Relaxed structures: amorphous As21S79

A learned potential made each cell by melting and quenching, and DFT then relaxed it at 0 K.

A cell of the glass, with its volume free (As22S82), relaxed in r2SCAN+rVV10:
104
Lattice="14.0663 0 0 0 14.0663 0 0 0 14.0663" pbc="T T T"
S 10.823 13.062 0.015
S 11.743 5.179 0.117
S 0.247 7.763 0.078
S 9.201 7.015 0.407
S 9.388 3.15 1.231
S 3.26 3.273 1.298
S 6.471 5.12 1.517
S 2.156 10.613 1.463
S 1.144 6.678 1.596
As 5.508 3.067 1.744
S 3.102 7.226 1.705
As 5.197 12.365 1.678
S 1.13 13.921 1.836
S 7.186 13.339 2.04
S 0.26 1.685 2.125
S 9.009 10.751 2.29
As 0.214 9.931 2.438
S 10.709 9.599 2.559
S 7.365 9.621 2.737
S 4.234 0.065 2.792
As 3.24 9.198 2.916
S 12.562 1.361 3.116
S 13.143 11.776 3.25
S 2.39 13.538 3.416
As 11.65 6.639 3.464
S 9.511 5.841 3.649
S 12.9 4.755 3.783
S 11.83 10.426 4.094
S 1.407 9.161 4.242
S 2.007 4.799 4.301
S 5.22 4.166 4.539
S 9.972 13.96 4.516
S 9.024 1.687 4.689
S 6.16 7.592 4.823
As 7.024 9.701 5.019
S 12.859 1.865 5.069
As 4.024 2.259 5.054
As 9.277 7.435 5.232
S 5.16 11.005 5.154
S 8.649 12.521 5.272
As 0.182 5.642 5.351
S 5.681 0.741 5.463
S 11.545 7.427 5.615
As 3.624 5.116 5.858
S 9.789 2.754 6.295
As 12.905 14.023 6.348
S 1.643 12.366 6.578
S 3.429 8.356 6.813
S 8.456 6.227 7.026
As 5.464 7.338 7.025
S 3.576 3.168 7.069
S 14.018 4.127 7.053
S 13.456 9.974 7.1
S 0.965 0.119 7.192
As 4.453 10.345 7.247
S 9.015 12.054 7.216
S 6.533 1.146 7.298
S 10.072 10.265 7.416
As 9.887 1.059 7.809
S 6.329 9.26 7.95
S 0.993 10.917 7.907
As 5.556 13.364 8.13
S 12.135 1.019 8.203
S 1.059 5.262 8.342
S 11.828 10.517 8.383
As 9.854 7.112 8.55
S 11.019 5.21 8.8
S 13.869 6.803 8.918
S 3.867 0.445 9.117
S 6.412 4.543 9.368
S 9.385 2.415 9.583
S 6.82 12.9 9.972
S 12.451 5.894 10.094
S 3.338 3.638 10.312
S 8.394 7.052 10.314
S 3.18 12.916 10.25
S 4.652 5.159 10.366
S 7.908 5.092 10.624
S 2.683 8.775 10.799
As 1.063 13.554 10.82
S 6.868 0.631 10.966
S 8.858 1.167 11.103
S 5.833 8.656 11.38
S 1.271 1.645 11.483
S 2.403 6.946 11.728
S 12.871 10.554 11.7
S 4.124 9.712 11.915
As 3.414 2.196 12.129
As 10.081 12.113 12.13
S 0.49 6.742 12.392
S 10.997 10.019 12.371
S 1.576 12.257 12.646
S 8.037 11.619 12.921
S 10.702 6.429 12.984
S 6.23 7.415 12.952
S 12.678 13.655 13.414
S 2.992 3.973 13.489
As 13.7 11.614 13.55
S 5.203 13.096 13.572
S 6.246 2.53 13.719
S 7.952 8.384 13.786
As 7.388 13.67 13.796
S 10.924 3.277 13.97
As 7.781 4.215 13.979

A cell of the glass, with its volume free (As20S77), relaxed in r2SCAN+rVV10:
97
Lattice="13.677 0 0 0 13.677 0 0 0 13.677" pbc="T T T"
S 6.121 0.293 0.174
S 13.443 12.371 0.205
S 9.551 5.547 0.386
As 5.166 6.521 0.593
S 11.047 4.426 1.179
S 7.514 9.307 1.332
S 0.62 7.319 1.699
S 9.738 11.856 1.76
S 1.647 3.408 1.898
S 4.684 4.64 1.878
S 6.619 11.124 1.884
S 9.054 6.617 2.067
S 4.724 10.455 2.275
S 9.938 3.361 2.577
S 13.153 0.991 2.75
S 11.309 9.001 2.733
S 13.531 3.002 2.837
S 2.18 7.859 2.853
S 2.319 12.988 2.949
S 3.807 0.725 3.073
As 12.45 7.091 3.148
S 9.604 13.256 3.22
S 12.648 10.434 3.259
As 7.527 0.574 3.51
As 8.605 4.915 3.566
S 4.404 5.478 3.715
As 6.275 7.9 3.89
S 0.723 13.655 4.041
S 2.504 6.181 4.052
S 4.788 9.646 4.16
S 8.176 9.033 4.561
S 6.448 12.796 4.884
S 8.611 1.774 5.112
S 13.354 7.685 5.112
As 4.472 0.223 5.185
S 9.921 5.936 5.2
As 13.054 9.936 5.435
S 5.268 2.295 5.692
S 6.013 7.125 6.001
S 10.615 4.324 6.228
S 11.71 12.968 6.202
S 11.039 9.501 6.368
S 2.659 11.273 6.419
As 0.135 4.519 6.507
S 2.648 9.165 6.47
S 2.378 4.069 6.677
As 7.687 8.498 6.69
As 10.027 11.525 6.673
S 13.401 2.267 6.76
As 8.05 0.659 6.979
S 6.021 1.741 7.49
S 6.343 10.263 7.456
As 1.852 2.056 7.568
As 8.918 4.024 7.757
S 1.493 8.66 8.059
S 9.43 1.904 8.307
S 3.118 11.766 8.335
As 12.042 13.248 8.45
S 13.324 5.29 8.597
S 10.277 11.923 8.933
S 13.476 11.587 9.108
S 1.49 12.767 9.148
S 7.197 10.496 9.275
S 2.884 6.159 9.387
S 10.231 7.898 9.482
As 13.026 3.282 9.621
S 4.843 5.709 9.633
S 2.768 8.257 9.608
S 1.472 2.547 9.794
S 9.744 4.654 9.776
S 8.824 6.466 9.983
S 6.533 8.719 10.259
S 7.083 0.213 10.554
S 10.765 8.82 11.222
As 6.705 2.296 11.273
S 0.234 7.9 11.402
S 4.224 12.419 11.39
S 10.094 1.651 11.693
As 4.504 4.829 11.736
S 12.744 3.989 11.795
As 0.854 10.087 11.795
S 5.972 9.131 12.118
As 6.379 12.465 12.19
S 12.082 7.656 12.289
S 12.871 0.084 12.476
S 8.587 2.719 12.567
S 0.821 4.652 12.587
S 6.46 5.397 12.783
S 3.427 6.518 12.797
S 5.2 1.827 12.904
S 3.109 11.98 13.041
S 7.903 9.262 13.062
S 2.666 9.97 13.211
S 12.822 10.528 13.274
S 9.591 12.666 13.541
As 10.992 0.782 13.573
S 1.62 3.01 13.582

A cell of the glass, with its volume free (As22S81), relaxed in r2SCAN+rVV10:
103
Lattice="14.0371 0 0 0 14.0371 0 0 0 14.0371" pbc="T T T"
S 4.095 9.63 0.12
As 8.766 12.449 0.092
S 3.368 3.232 0.69
S 9.651 10.474 0.819
S 5.463 10.797 1.14
As 5.415 6.367 1.215
S 13.714 4.737 1.508
S 4.37 12.482 1.479
S 12.09 1.534 1.556
S 13.356 10.438 1.586
S 1.457 0.582 1.716
S 9.106 3.529 1.715
S 7.097 7.787 1.801
S 0.86 9.192 1.957
As 7.388 2.121 2.081
S 12.028 4.971 2.579
As 2.583 2.242 2.67
S 8.274 0.111 2.825
As 11.043 2.786 2.842
As 10.504 10.498 2.907
S 3.059 11.945 2.962
S 11.443 12.554 3.089
S 5.315 5.202 3.241
As 13.606 11.97 3.27
S 4.439 1.087 3.462
S 6.448 8.097 3.723
S 8.574 10.959 4.024
As 0.525 8.544 4.154
S 2.789 8.851 4.344
S 6.686 6.2 4.421
As 3.588 13.396 4.635
S 9.032 0.503 4.699
S 13.495 10.352 4.928
S 8.023 3.511 5.197
S 10.703 5.456 5.408
S 5.657 12.753 5.359
S 12.461 2.635 5.617
S 7.612 1.578 5.698
S 3.263 7.442 5.736
As 12.852 4.916 5.763
S 9.392 10.945 5.906
S 1.662 2.173 6
S 3.322 3.353 6.025
S 10.124 9.056 6.257
S 8.554 7.861 6.841
S 0.786 13.103 6.839
As 9.542 4.151 6.851
S 5.72 9.849 6.915
S 11.004 2.366 7
S 5.223 11.845 7.138
As 2.481 0.422 7.428
As 3.889 8.631 7.616
S 4.029 3.368 7.833
S 5.104 6.702 7.914
S 0.361 8.469 7.922
S 12.698 5.282 7.991
As 13.601 0.256 8.412
S 9.015 13.844 8.407
As 0.825 4.952 8.454
S 7.11 2.605 8.677
S 8.358 7.966 8.871
S 1.484 7.139 8.995
S 13.13 9.465 9.175
S 7.984 12.283 9.225
S 8.819 1.643 9.331
S 1.555 0.74 9.439
S 9.357 6.368 9.713
S 12.673 12.715 9.681
S 5.461 6.357 9.875
As 0.372 11.247 9.862
S 5.952 2.777 10.346
S 4.931 1.02 10.511
S 11.097 7.039 10.502
S 13.423 2.738 10.588
S 3.744 5.338 10.556
S 11.503 3.453 10.718
S 0.578 4.396 10.661
S 9.114 11.307 10.677
S 3.601 11.079 10.846
S 6.17 13.842 11.637
S 10.326 0.618 11.942
S 2.684 8.158 11.924
S 8.911 3.996 12.013
As 4.649 9.328 11.988
S 0.084 10.696 12.061
S 3.174 12.578 12.112
As 10.325 8.502 12.15
S 3.317 6.266 12.331
S 7.917 11.209 12.306
S 8.338 7.58 12.596
S 0.05 14.022 12.676
As 10.728 2.804 12.768
S 2.918 1.975 13.202
S 13.35 6.991 13.181
As 1.223 12.162 13.324
S 10.752 13.204 13.292
S 5.873 0.272 13.587
S 13.217 4.979 13.552
S 6.529 5.1 13.746
As 8.755 5.582 13.67
S 7.525 1.531 13.931
As 0.728 1.736 13.898
S 11.676 7.858 13.942

A cell of the glass, with its volume free (As20S77), relaxed in r2SCAN+rVV10:
97
Lattice="13.8739 0 0 0 13.8739 0 0 0 13.8739" pbc="T T T"
S 2.939 7.273 0.072
S 9.39 3.032 0.406
As 13.653 4.57 0.446
S 9.663 13.39 0.407
S 6.672 0.729 0.517
As 9.763 9.839 0.676
S 9.891 7.555 0.754
As 5.057 7.774 0.874
S 2.828 12.825 0.937
As 3.717 2.221 1.051
S 7.525 10.094 1.133
S 5.896 5.682 1.2
S 11.826 7.502 1.401
S 13.597 13.351 1.364
S 1.438 9.732 1.728
S 12.611 3.065 1.794
As 4.295 11.43 1.948
S 12.391 11.829 1.982
As 10.524 0.671 2.191
As 8.118 3.201 2.297
S 1.517 13.507 2.378
S 4.525 5.191 2.743
S 4.637 3.203 2.951
S 9.445 4.794 3.207
S 2.874 10.104 3.154
S 7.438 10.092 3.182
As 7.27 12.383 3.405
S 11.035 12.61 3.361
S 8.769 1.294 3.478
S 13.667 3.3 3.486
S 4.986 12.667 3.687
S 10.796 8.094 4.425
S 12.615 4.842 4.484
As 13.062 8.115 4.667
S 6.862 7.103 4.778
S 2.053 5.513 4.928
S 13.558 13.692 5.067
As 9.497 3.787 5.287
S 11.728 0.902 5.51
S 12.912 10.219 5.517
S 7.213 3.607 5.562
S 7.782 12.708 5.575
As 10.657 9.958 5.685
S 5.723 8.321 5.937
S 1.002 0.77 6.235
As 0.194 5.091 6.215
As 7.273 5.667 6.542
S 3.282 6.046 6.466
S 9.545 5.65 6.58
As 6.141 11.498 6.613
S 13.292 7.126 6.727
S 7.146 9.501 6.928
S 12.375 2.147 6.97
S 3.976 4.329 7.391
S 1.83 9.706 7.452
S 10.572 9.039 7.834
S 13.693 0.892 7.95
S 9.173 0.829 8.264
S 3.633 10.223 8.287
S 9.237 2.814 8.636
S 9.462 10.512 8.667
S 10.888 12.064 8.74
S 5.064 13.735 8.721
S 6.518 12.153 8.759
S 7.288 3.407 8.991
S 0.746 9.432 9.166
S 3.339 4.449 9.351
S 13.845 4.078 9.512
S 5.279 7.343 9.591
S 1.805 3.164 9.73
S 1.779 7.806 9.845
S 1.557 12.953 9.887
S 12.016 6.542 9.965
As 9.831 13.511 10.125
As 3.771 8.909 10.202
S 5.293 0.931 10.334
S 11.651 0.992 10.481
S 13.748 12.335 10.881
S 7.129 3.612 11.023
S 3.189 12.328 11.019
As 13.586 5.493 11.297
S 10.663 7.354 11.251
As 11.212 9.552 11.275
S 7.571 5.545 11.503
As 5.446 6.334 11.643
S 3.988 0.011 11.937
S 12.782 13.866 11.864
S 9.316 10.186 12.344
S 12.128 4.395 12.664
S 6.144 8.144 12.807
S 12.828 9.634 12.975
S 1.207 3.223 13.147
As 8.566 1.173 13.224
S 5.528 2.25 13.55
S 13.051 7.737 13.62
S 3.015 3.981 13.73
S 2.409 9.247 13.863

A cell of the glass, with its volume free (As22S81), relaxed in r2SCAN+rVV10:
103
Lattice="14.0045 0 0 0 14.0045 0 0 0 14.0045" pbc="T T T"
As 11.618 10.483 0.183
As 7.774 4.072 0.307
S 8.727 9.244 0.365
S 6.69 0.98 0.504
S 4.318 6.554 0.523
S 13.452 9.215 0.589
S 1.318 1.566 0.789
S 8.712 6.009 0.796
S 6.266 11.113 0.972
S 13.277 1.779 1.143
As 1.736 12.16 1.197
S 9.389 2.63 1.27
As 5.054 2.284 1.443
S 10.982 3.822 1.627
As 1.077 4.915 1.757
S 2.059 0.215 2.118
S 6.42 3.931 2.125
S 1.291 7.099 2.308
S 8.672 13.149 2.345
S 11.583 6.871 2.368
S 13.804 11.928 2.406
S 13.707 9.897 2.538
As 3.545 6.845 2.637
S 3.192 11.006 2.567
S 3.175 4.598 2.711
As 9.872 5.44 2.727
As 7.002 11.807 3.108
S 10.372 12.399 3.176
S 5.33 13.389 3.29
S 3.852 12.215 4.085
S 8.283 8.178 4.17
As 12.321 7.357 4.477
S 2.455 2.169 4.552
S 13.085 2.48 4.718
S 10.88 13.735 4.698
S 13.915 4.37 4.77
S 6.461 7.522 4.827
S 11.141 9.286 4.946
As 7.634 1.263 4.995
S 5.955 2.75 5.428
S 9.215 2.833 5.404
As 7.538 4.367 5.369
As 0.714 1.189 5.693
As 1.98 3.993 5.765
S 10.917 6.138 5.77
S 5.592 9.116 5.798
S 0.341 11.326 5.791
As 9.637 8.03 6.056
S 6.797 12.403 6.354
S 1.195 8.236 6.532
S 10.568 12.878 6.507
S 7.664 0.121 7.016
S 1.561 10.327 6.963
As 8.231 10.655 6.978
As 12.7 12.323 7.296
S 1.182 2.609 7.382
S 7.632 4.978 7.609
S 6.541 9.238 7.619
S 5.793 5.708 7.832
S 2.426 7.273 7.794
S 13.412 0.01 8.293
S 10.858 3.846 8.354
S 12.093 8.958 8.391
S 13.438 5.84 8.544
As 4.389 11.612 8.52
S 4.565 4.035 8.641
S 2.924 13.28 8.794
S 5.743 2.462 8.918
S 12.392 10.981 9.013
S 8.843 11.347 9.054
S 9.792 2.666 9.612
As 1.278 6.464 9.644
As 12.59 4.092 9.776
S 11.203 8.212 9.947
S 3.486 10.06 9.99
S 5.876 12.584 9.963
S 7.227 11.093 10.288
As 1.493 12.358 10.365
S 0.512 8.51 10.463
S 0.776 1.589 10.681
S 6.527 2.371 10.847
S 8.391 5.959 10.849
S 5.574 7.502 10.891
S 1.838 3.217 11.111
S 6.358 5.716 11.407
S 12.911 7.904 11.437
As 9.395 4.016 11.475
S 11.352 5.071 11.492
S 3.037 11.23 11.592
S 11.448 12.864 11.832
S 1.336 0.011 11.939
As 4.636 1.558 11.877
S 0.415 4.224 12.405
S 5.623 8.744 12.575
S 12.822 11.539 12.585
S 10.223 9.109 13.022
S 10.938 0.153 13.329
S 5.481 13.935 13.25
S 12.295 1.712 13.351
S 4.322 3.141 13.436
S 1.345 5.604 13.53
S 3.891 8.33 13.547
S 7.868 11.094 13.79

A cell of the glass, with its volume free (As20S77), relaxed in r2SCAN+rVV10:
97
Lattice="13.9322 0 0 0 13.9322 0 0 0 13.9322" pbc="T T T"
S 13.837 11.233 0.188
S 13.15 9.347 0.584
S 8.089 11.415 0.583
S 9.482 2.722 0.743
S 3.738 10.836 0.679
S 0.397 6.167 0.827
S 1.794 2.753 0.868
S 4.256 8.915 1.086
S 11.765 0.608 1.424
S 5.622 0.508 1.512
As 11.619 2.871 1.575
As 1.709 11.468 1.641
S 13.517 0.101 2.35
S 7.597 8.603 2.314
S 8.551 10.413 2.317
As 2.741 1.378 2.406
S 4.896 2.177 2.451
S 13.23 9.427 2.62
S 1.339 9.549 2.807
As 5.49 9.12 3.004
S 6.289 13.154 2.96
S 5.041 6.934 3.428
S 9.428 3.659 3.806
As 2.785 4.493 3.855
S 1.655 2.536 3.989
S 4.609 12.555 4.036
S 13.025 12.925 4.029
As 7.902 2.056 4.307
S 0.929 5.774 4.323
S 9.459 13.131 4.497
S 6.057 6.61 5.161
S 11.315 5.979 5.306
S 12.529 2.994 5.356
S 9.61 7.035 5.573
S 10.172 11.617 5.602
S 13.807 13.771 5.688
S 9.017 0.771 5.824
As 10.511 3.891 5.808
S 6.933 3.298 5.915
S 3.611 4.406 5.962
S 4.957 13.05 5.965
S 4.188 1.023 6.311
S 2.167 11.156 6.263
S 1.096 6.047 6.368
S 8.569 10.59 6.389
As 1.193 9.097 6.505
S 4.787 7.294 6.653
As 12.296 1.23 6.777
S 12.909 9.487 6.909
S 1.817 4.258 6.976
As 6.107 1.726 7.342
S 5.687 8.996 7.351
S 9.591 7.565 7.599
S 1.741 12.247 7.93
S 0.154 1.428 8.186
S 7.335 5.455 8.357
S 12.8 4.996 8.636
S 11.553 12.584 8.574
S 5 3.19 8.689
S 9.365 5.9 8.7
S 1.533 8.736 8.72
As 9.016 10.66 8.701
S 9.549 12.841 8.937
As 3.71 12.648 9.026
As 13.446 9.627 9.129
As 6.674 8.426 9.344
S 11.672 3.527 9.541
S 6.918 10.75 9.55
S 8.166 2.297 9.893
S 4.496 7.618 9.931
As 6.659 4.022 10.021
S 13.605 6.187 10.102
As 13.439 2.224 10.165
S 12.471 7.86 10.323
S 2.437 0.097 10.36
S 12.543 12.717 10.392
S 3.869 10.968 10.504
S 12.037 0.602 11.123
S 3.302 4.636 11.324
S 1.965 11.015 11.274
S 3.769 8.045 11.746
S 7.949 1.782 11.862
S 9.569 4.963 11.959
As 9.174 9.086 12.112
S 2.078 12.876 12.057
S 4.045 3.023 12.352
As 9.942 2.781 12.477
S 6.986 6.815 12.461
S 7.005 8.825 12.719
S 2.406 1.984 13.012
As 3.466 6.115 13.039
S 9.558 11.108 13.115
S 1.406 7.087 13.213
S 12.724 3.437 13.547
As 8.714 5.977 13.802
S 9.992 7.8 13.833
S 12.612 5.466 13.878
